Relaxed surfaces of LaSiTe3 (R-3)

Miller indices refer to the conventional cell with roughly a = 7.7 Å, c = 21.4 Å. A slab's termination, or an adsorbate's site, needn't be the most stable one. Unless it was free, the lattice is the bulk crystal's, which may come from another functional.

A (0001) slab (4 La, 4 Si and 12 Te atoms), relaxed in r2SCAN:
20
Lattice="7.6277 0 0 -3.8138 6.6058 0 0 0 27.0602" pbc="T T F"
Te -1.052 2.157 7.821
Te 2.472 4.616 7.821
Te -1.42 6.438 7.821
Si 0 0 8.609
La 3.814 2.202 9.558
La 0 4.404 9.975
Si 0 0 10.922
Te 5.234 0.167 11.712
Te 1.341 1.989 11.712
Te 4.866 4.45 11.712
Te -1.341 2.414 15.349
Te 2.393 4.237 15.349
Te -1.052 6.56 15.349
Si 0 4.404 16.139
La 0 0 17.085
La 3.814 2.202 17.503
Si 0 4.404 18.451
Te 1.052 2.247 19.239
Te -2.394 4.571 19.239
Te 1.342 6.393 19.239
